Relaxed structures: C2/c LuNbO4(110) on R-3m Ba3As2O8(01-12)

3 cells of LuNbO4(110) on 2 of Ba3As2O8(01-12), with [1-1-2] along [20-2-1]; the film is strained by +4.1% and −3.5% in the plane and +0.1% along its normal. The learned potential PET-MAD placed the film on the substrate, for up to three pairs of terminations. DFT then relaxed up to 6 Å on each side of the interface, with the rest of the substrate held and the rest of the film rigid, and the same atoms of each slab alone.

The interface (16 As, 24 Ba, 24 Lu, 24 Nb and 160 O atoms), relaxed in r2SCAN+rVV10:
248
Lattice="5.7519 7.8091 0 -5.7519 7.8091 0 0 0 50.4" pbc="T T F"
O -0.003 6.041 6.668
O -0.003 13.851 6.668
Ba -2.878 5.348 7.186
Ba 2.874 5.348 7.186
O -0.009 1.013 7.449
O -0.009 8.822 7.449
As -0.004 7.21 7.886
As -0.004 15.02 7.886
O 1.447 3.78 8.75
O 1.447 11.589 8.75
O -1.448 3.78 8.75
O -1.448 11.589 8.75
O -4.345 6.942 8.863
O -1.409 6.939 8.867
O 1.406 6.942 8.863
O 4.342 6.939 8.867
Ba -2.874 9.29 8.908
Ba 2.878 9.29 8.908
As 0 3.589 9.619
As 0 11.398 9.619
O 0.002 2.083 10.393
O 0.002 9.892 10.393
Ba -2.875 5.319 10.733
Ba 2.877 5.319 10.733
O -0.002 4.791 10.837
O -0.002 12.6 10.837
O -2.876 8.066 11.283
O 2.876 8.066 11.283
Ba 0.001 7.519 11.415
Ba 0.001 15.328 11.415
O -2.875 10.781 11.773
O 2.877 10.781 11.773
As -2.876 9.261 12.495
As 2.876 9.261 12.495
O -4.264 5.877 13.199
O -1.488 5.877 13.199
O 1.488 5.877 13.199
O 4.264 5.877 13.199
Ba 0 3.573 13.333
Ba 0 11.382 13.333
O -4.264 9.078 13.467
O -1.488 9.078 13.467
O 1.488 9.078 13.467
O 4.264 9.078 13.467
As -2.876 5.693 14.171
As 2.876 5.693 14.171
O -2.876 4.159 14.892
O 2.876 4.159 14.892
Ba 0 7.438 15.186
Ba 0 15.247 15.186
O -2.876 6.899 15.376
O 2.876 6.899 15.376
O 0 2.364 15.799
O 0 10.173 15.799
Ba -2.876 9.634 15.988
Ba 2.876 9.634 15.988
O 0 5.104 16.283
O 0 12.913 16.283
As 0 3.571 17.003
As 0 11.38 17.003
O -4.364 7.995 17.708
O -1.388 7.995 17.708
O 1.388 7.995 17.708
O 4.364 7.995 17.708
Ba -2.876 5.691 17.841
Ba 2.876 5.691 17.841
O -1.388 3.387 17.975
O 1.388 3.387 17.975
O -1.388 11.196 17.975
O 1.388 11.196 17.975
As 0 0.002 18.68
As 0 7.811 18.68
O 0.031 6.258 19.327
O -0.018 14.111 19.424
Ba 2.857 9.544 19.675
Ba -2.868 9.551 19.757
O -0.002 1.208 19.877
O -0.004 8.964 19.927
O -2.85 4.473 20.287
Ba 0.017 3.971 20.414
O 2.889 4.505 20.365
Ba -0.042 11.761 20.539
O -2.871 7.211 20.711
O 2.935 7.237 20.957
As -2.846 5.704 21.463
As 2.876 5.672 21.616
O 1.465 10.23 22.112
O -1.543 2.147 22.208
Ba -0.073 15.516 22.226
O -1.412 5.533 22.333
O -4.205 9.821 22.31
O 1.397 5.478 22.407
O -1.461 10.082 22.432
O 1.499 13.354 22.385
Ba 0.051 7.811 22.465
O -1.467 13.252 22.53
As 2.778 9.902 23.109
As -2.859 9.876 23.352
Ba -0.109 3.863 23.916
O 2.417 8.499 23.966
O -2.692 8.397 24.194
O -3.205 11.24 24.296
O 2.947 11.023 24.388
Ba 0.327 12.059 24.357
O -1.256 5.586 25.698
O 4.615 8.326 25.695
O -1.211 10.705 25.907
Lu -2.867 7.153 26.021
O 0.912 14.059 25.967
Lu 2.797 9.518 26.097
Lu 2.75 4.282 26.255
O 0.679 3.534 26.421
O 0.875 8.644 26.447
O 1.391 5.979 26.715
O 1.326 11.207 26.743
O -4.345 8.613 26.76
Nb -0.416 15.042 26.955
O 4.155 5.729 27.13
Nb -0.646 4.633 27.173
Nb -0.462 9.684 27.231
O -1.86 3.177 27.436
O -1.758 8.307 27.457
O -2.728 5.775 27.846
O 3.074 8.308 27.904
O -2.804 10.967 28.004
Nb 1.673 7.074 28.19
Nb -4.127 9.633 28.304
Nb 1.755 12.227 28.253
O -0.194 0.356 28.682
O -0.244 5.596 28.77
O -0.235 10.749 28.806
O 0.361 8.172 29.043
O 0.406 13.352 28.951
O 0.319 2.939 29.095
O 2.315 5.804 29.42
Lu 4.128 9.724 29.444
Lu -1.633 7.171 29.469
O 2.288 10.992 29.54
Lu -1.591 12.366 29.455
O -3.474 8.428 29.562
O -3.157 5.865 30.512
O 2.599 8.474 30.541
Lu 0.752 4.596 30.602
Lu -5.015 7.178 30.588
Lu 0.742 9.79 30.628
O -3.14 11.121 30.568
O 4.497 6.183 31.029
O -1.26 3.587 31.062
O -1.255 8.784 31.057
O -0.681 1.005 31.316
O -0.681 6.211 31.316
O -0.681 11.417 31.316
Nb -2.604 4.663 31.84
Nb 3.148 7.266 31.84
Nb -2.604 9.869 31.84
O 1.829 5.975 32.156
O -3.923 8.578 32.156
O 1.829 11.181 32.156
O 0.906 3.398 32.537
O 0.906 8.604 32.537
O 0.906 13.81 32.537
Nb -0.413 2.109 32.852
Nb -0.413 7.315 32.852
Nb -0.413 12.521 32.852
O -2.339 5.761 33.379
O 3.413 8.364 33.379
O -2.339 10.967 33.379
O -1.75 3.183 33.667
O 4.002 5.786 33.667
O -1.75 8.389 33.667
Lu 1.977 4.792 34.081
Lu -3.775 7.395 34.081
Lu 1.977 9.998 34.081
O 0.115 0.899 34.163
O 0.115 6.105 34.163
O 0.115 11.311 34.163
O 0.456 3.56 35.173
O 0.457 8.766 35.173
O 0.457 13.972 35.173
Lu -1.406 4.872 35.258
Lu 4.346 7.475 35.258
Lu -1.406 10.079 35.258
O 2.322 6.477 35.678
O -3.429 9.08 35.678
O 2.322 11.683 35.678
O -2.842 6.502 35.961
O 2.91 9.105 35.961
O -2.842 11.708 35.961
Nb 0.987 2.351 36.485
Nb 0.987 7.557 36.485
Nb 0.987 12.764 36.485
O -0.332 1.061 36.801
O -0.332 6.267 36.801
O -0.332 11.473 36.801
O -1.255 3.689 37.182
O 4.497 6.292 37.182
O -1.255 8.895 37.182
Nb 3.178 5.004 37.497
Nb -2.574 7.607 37.497
Nb 3.178 10.21 37.497
O 1.252 3.45 38.024
O 1.252 8.656 38.024
O 1.252 13.862 38.024
O 1.841 6.077 38.312
O -3.91 8.681 38.312
O 1.841 11.284 38.312
Lu -0.168 5.091 38.76
O -2.037 6.355 38.753
Lu 5.584 7.694 38.76
O 3.715 8.958 38.753
Lu -0.168 10.297 38.76
O -2.037 11.561 38.753
O -1.691 3.863 39.908
Lu -3.563 5.131 39.895
O 4.061 6.466 39.908
Lu 2.189 7.734 39.895
O -1.691 9.069 39.908
Lu -3.563 10.337 39.895
O 0.206 1.548 40.32
O 0.206 6.754 40.32
O 0.206 11.96 40.32
O 0.796 4.117 40.712
O 0.796 9.323 40.712
O 0.796 14.529 40.712
Nb -1.015 2.701 41.204
Nb -1.015 7.907 41.204
Nb -1.015 13.114 41.204
O -2.4 6.601 41.368
O 3.352 9.204 41.368
O -2.4 11.807 41.368
O 2.276 6.622 42.001
O -3.475 9.225 42.001
O 2.276 11.828 42.001
Nb 1.022 5.197 42.336
Nb -4.73 7.801 42.336
Nb 1.022 10.404 42.336
O -0.797 3.836 42.699
O -0.797 9.042 42.699
O -0.797 14.248 42.699
O -0.316 1.13 43.022
O -0.316 6.336 43.022
O -0.316 11.542 43.022
Lu -2.285 5.445 43.086
Lu 3.466 8.048 43.086
Lu -2.285 10.651 43.086
O 1.899 4.268 43.652
O -3.852 6.871 43.652
O 1.9 9.474 43.652

The strained slab of C2/c LuNbO4(110) alone (24 Lu, 24 Nb and 96 O atoms), relaxed in r2SCAN+rVV10:
144
Lattice="5.7519 7.8091 0 -5.7519 7.8091 0 0 0 32" pbc="T T F"
O -1.332 5.497 7.083
O 4.42 8.099 7.083
O -1.332 10.703 7.083
Lu 2.839 4.308 7.631
Lu -2.913 6.911 7.631
Lu 2.839 9.514 7.631
O 0.888 3.43 7.701
O 0.888 8.636 7.701
O 0.888 13.842 7.701
O 1.375 5.927 8.025
O -4.377 8.53 8.025
O 1.375 11.133 8.025
Nb -0.467 4.552 8.394
Nb -0.467 9.758 8.394
Nb -0.467 14.964 8.394
O -1.72 3.117 8.708
O 4.031 5.72 8.708
O -1.721 8.323 8.708
O -2.773 5.763 9.335
O 2.979 8.366 9.335
O -2.773 10.969 9.335
Nb 1.599 7.051 9.522
Nb -4.153 9.654 9.522
Nb 1.599 12.257 9.522
O -0.23 0.419 10.008
O -0.23 5.626 10.008
O -0.23 10.832 10.008
O 0.35 2.99 10.377
O 0.35 8.196 10.377
O 0.35 13.402 10.377
O 2.266 5.871 10.804
Lu -1.627 7.21 10.799
O -3.485 8.474 10.804
Lu 4.125 9.813 10.799
O 2.267 11.077 10.803
Lu -1.627 12.416 10.799
Lu 0.735 4.646 11.928
O -3.157 5.982 11.909
Lu -5.017 7.249 11.928
O 2.595 8.585 11.909
Lu 0.734 9.852 11.928
O -3.157 11.188 11.909
O -1.268 3.65 12.364
O 4.484 6.254 12.364
O -1.268 8.857 12.364
O -0.688 1.073 12.642
O -0.688 6.279 12.642
O -0.688 11.485 12.642
Nb -2.611 4.731 13.167
Nb 3.141 7.334 13.167
Nb -2.611 9.937 13.167
O 1.822 6.043 13.482
O -3.93 8.647 13.482
O 1.822 11.25 13.482
O 0.899 3.466 13.864
O 0.899 8.672 13.864
O 0.899 13.878 13.864
Nb -0.42 2.178 14.179
Nb -0.42 7.384 14.179
Nb -0.42 12.59 14.179
O -2.346 5.829 14.706
O 3.406 8.432 14.706
O -2.346 11.036 14.706
O -1.757 3.251 14.994
O 3.995 5.854 14.994
O -1.757 8.457 14.994
Lu 1.97 4.86 15.407
Lu -3.781 7.463 15.407
Lu 1.97 10.066 15.407
O 0.108 0.967 15.489
O 0.108 6.173 15.489
O 0.108 11.38 15.489
O 0.449 3.628 16.5
O 0.45 8.835 16.5
O 0.45 14.041 16.5
Lu -1.413 4.941 16.584
Lu 4.339 7.544 16.584
Lu -1.413 10.147 16.584
O 2.315 6.545 17.005
O -3.437 9.148 17.005
O 2.315 11.751 17.005
O 2.903 3.967 17.287
O -2.849 6.571 17.287
O 2.903 9.174 17.287
Nb 0.98 2.42 17.812
Nb 0.98 7.626 17.812
Nb 0.98 12.832 17.812
O -0.339 1.129 18.127
O -0.339 6.335 18.127
O -0.339 11.541 18.127
O -1.262 3.757 18.509
O 4.49 6.361 18.509
O -1.262 8.964 18.509
Nb 3.171 5.072 18.824
Nb -2.58 7.675 18.824
Nb 3.171 10.278 18.824
O 1.245 3.518 19.351
O -4.506 6.121 19.351
O 1.245 8.724 19.351
O 1.834 6.146 19.639
O -3.918 8.749 19.639
O 1.834 11.352 19.639
Lu -0.175 5.16 20.087
O -2.044 6.423 20.08
Lu 5.577 7.763 20.087
O 3.708 9.026 20.08
Lu -0.175 10.366 20.087
O -2.044 11.629 20.08
O -1.698 3.932 21.234
Lu -3.57 5.199 21.222
O 4.054 6.535 21.234
Lu 2.182 7.802 21.222
O -1.698 9.138 21.234
Lu -3.57 10.405 21.222
O 0.2 1.616 21.647
O 0.199 6.822 21.647
O 0.2 12.028 21.647
O 0.789 4.185 22.039
O -4.963 6.788 22.039
O 0.789 9.391 22.039
Nb -1.022 2.77 22.53
Nb -1.022 7.976 22.53
Nb -1.022 13.182 22.53
O -2.407 6.67 22.695
O 3.345 9.273 22.695
O -2.407 11.876 22.695
O 2.269 6.69 23.328
O -3.482 9.293 23.328
O 2.269 11.896 23.328
Nb 1.015 5.266 23.663
Nb -4.737 7.869 23.663
Nb 1.015 10.472 23.663
O -0.804 3.905 24.026
O -0.804 9.111 24.026
O -0.804 14.317 24.026
O -0.323 1.198 24.349
O -0.323 6.405 24.349
O -0.323 11.611 24.349
Lu -2.292 5.513 24.413
Lu 3.459 8.117 24.413
Lu -2.292 10.72 24.413
O 1.893 4.337 24.979
O -3.859 6.939 24.979
O 1.893 9.543 24.979
